Relaxed structures from a DFT study of CH2C(CH)CH2 adsorbed on Al-terminated RuAl(100)

They can include metastable forms and reference structures, such as a clean host or a free molecule. Learned potentials proposed many of the starting structures, and made any amorphous part.

A slab (Al48C4H5Ru36), relaxed in rev-vdW-DF2 with the first 48 atoms held:
93
Lattice="10.7907 0 0 -4.1503 9.9606 0 0 0 25" pbc="T T F"
Al 0 0 6
Al 4.15 0.83 6
Al 8.3 1.66 6
Al 1.66 2.49 6
Al 5.81 3.32 6
Al -0.83 4.15 6
Al 3.32 4.98 6
Al 7.471 5.81 6
Al 0.83 6.64 6
Al 4.98 7.471 6
Al -1.66 8.3 6
Al 2.49 9.131 6
Ru 2.075 0.415 7.496
Ru 6.225 1.245 7.496
Ru -0.415 2.075 7.496
Ru 3.735 2.905 7.496
Ru 7.886 3.735 7.496
Ru 1.245 4.565 7.496
Ru 5.395 5.395 7.496
Ru -1.245 6.225 7.496
Ru 2.905 7.056 7.496
Ru 7.055 7.886 7.496
Ru 0.415 8.716 7.496
Ru 4.565 9.546 7.496
Al 0 0 8.993
Al 4.15 0.83 8.993
Al 8.3 1.66 8.993
Al 1.66 2.49 8.993
Al 5.81 3.32 8.993
Al -0.83 4.15 8.993
Al 3.32 4.98 8.993
Al 7.471 5.81 8.993
Al 0.83 6.64 8.993
Al 4.98 7.471 8.993
Al -1.66 8.3 8.993
Al 2.49 9.131 8.993
Ru 2.075 0.415 10.489
Ru 6.225 1.245 10.489
Ru -0.415 2.075 10.489
Ru 3.735 2.905 10.489
Ru 7.886 3.735 10.489
Ru 1.245 4.565 10.489
Ru 5.395 5.395 10.489
Ru -1.245 6.225 10.489
Ru 2.905 7.056 10.489
Ru 7.055 7.886 10.489
Ru 0.415 8.716 10.489
Ru 4.565 9.546 10.489
Al 10.78 0.003 11.983
Al 4.133 0.835 11.962
Al 8.315 1.634 11.98
Al 1.661 2.493 11.986
Al 5.784 3.325 11.979
Al -0.781 4.157 11.975
Al 3.326 4.973 11.981
Al 7.458 5.854 11.977
Al 0.817 6.63 11.975
Al 4.981 7.477 11.985
Al -1.666 8.285 11.975
Al 2.502 9.113 11.961
Ru 6.225 1.237 13.447
Ru 7.913 3.763 13.373
Ru 2.074 0.411 13.52
Ru 1.248 4.56 13.541
Ru 2.901 7.052 13.521
Ru 7.049 7.886 13.541
Ru 0.41 8.71 13.511
Ru -0.464 2.094 13.567
Ru 3.768 2.905 13.565
Ru 5.427 5.371 13.559
Ru -1.283 6.177 13.574
Ru 4.551 9.576 13.568
Al -0.005 0.013 14.8
Al 4.175 0.829 14.783
Al 1.657 2.485 14.781
Al 3.335 4.979 14.799
Al 0.813 6.631 14.781
Al 4.974 7.47 14.784
Al -1.664 8.284 14.784
Al 2.477 9.149 14.786
Al 5.932 3.281 14.919
Al 8.218 1.722 14.987
Al -0.809 4.144 14.975
Al 7.449 5.825 14.986
C 7.34 2.858 16.437
C -1.289 3.985 17.034
C 8.07 4.031 16.964
C 7.415 5.298 17.075
H 6.706 2.354 17.19
H -0.87 3.003 17.282
H 6.333 5.261 17.251
H -0.801 4.816 17.561
H 7.93 6.078 17.65

A slab (Al48C4H5Ru36), relaxed in rev-vdW-DF2 with the first 48 atoms held:
93
Lattice="10.7907 0 0 -4.1503 9.9606 0 0 0 25" pbc="T T F"
Al 0 0 6
Al 4.15 0.83 6
Al 8.3 1.66 6
Al 1.66 2.49 6
Al 5.81 3.32 6
Al -0.83 4.15 6
Al 3.32 4.98 6
Al 7.471 5.81 6
Al 0.83 6.64 6
Al 4.98 7.471 6
Al -1.66 8.3 6
Al 2.49 9.131 6
Ru 2.075 0.415 7.496
Ru 6.225 1.245 7.496
Ru -0.415 2.075 7.496
Ru 3.735 2.905 7.496
Ru 7.886 3.735 7.496
Ru 1.245 4.565 7.496
Ru 5.395 5.395 7.496
Ru -1.245 6.225 7.496
Ru 2.905 7.056 7.496
Ru 7.055 7.886 7.496
Ru 0.415 8.716 7.496
Ru 4.565 9.546 7.496
Al 0 0 8.993
Al 4.15 0.83 8.993
Al 8.3 1.66 8.993
Al 1.66 2.49 8.993
Al 5.81 3.32 8.993
Al -0.83 4.15 8.993
Al 3.32 4.98 8.993
Al 7.471 5.81 8.993
Al 0.83 6.64 8.993
Al 4.98 7.471 8.993
Al -1.66 8.3 8.993
Al 2.49 9.131 8.993
Ru 2.075 0.415 10.489
Ru 6.225 1.245 10.489
Ru -0.415 2.075 10.489
Ru 3.735 2.905 10.489
Ru 7.886 3.735 10.489
Ru 1.245 4.565 10.489
Ru 5.395 5.395 10.489
Ru -1.245 6.225 10.489
Ru 2.905 7.056 10.489
Ru 7.055 7.886 10.489
Ru 0.415 8.716 10.489
Ru 4.565 9.546 10.489
Al 0.004 0.013 11.976
Al 4.164 0.787 11.976
Al 8.302 1.662 11.987
Al 1.634 2.483 11.979
Al 5.856 3.324 11.976
Al -0.85 4.141 11.967
Al 3.317 5.008 11.979
Al 7.457 5.804 11.973
Al 0.831 6.662 11.967
Al 4.969 7.462 11.977
Al -1.659 8.315 11.973
Al 2.489 9.128 11.987
Ru 3.766 2.886 13.375
Ru 7.88 3.738 13.539
Ru 1.235 4.573 13.456
Ru -1.252 6.23 13.517
Ru 7.049 7.889 13.509
Ru 0.41 8.72 13.54
Ru 4.568 9.544 13.527
Ru 2.097 0.467 13.554
Ru 6.187 1.27 13.579
Ru -0.387 2.089 13.568
Ru 5.354 5.354 13.555
Ru 2.903 7.024 13.568
Al 0.021 0.007 14.793
Al 8.298 1.664 14.787
Al -0.82 4.16 14.789
Al 7.447 5.81 14.775
Al 0.824 6.628 14.79
Al 4.982 7.448 14.793
Al -1.669 8.321 14.775
Al 2.485 9.131 14.787
Al 4.142 0.812 14.978
Al 1.74 2.575 14.957
Al 5.825 3.333 14.977
Al 3.271 4.878 14.964
C 2.87 3.485 16.437
C 4.023 2.711 16.963
C 3.936 1.286 17.056
C 5.309 3.333 17.052
H 2.215 3.891 17.229
H 2.935 0.888 17.26
H 5.297 4.408 17.263
H 4.737 0.777 17.607
H 6.086 2.782 17.598
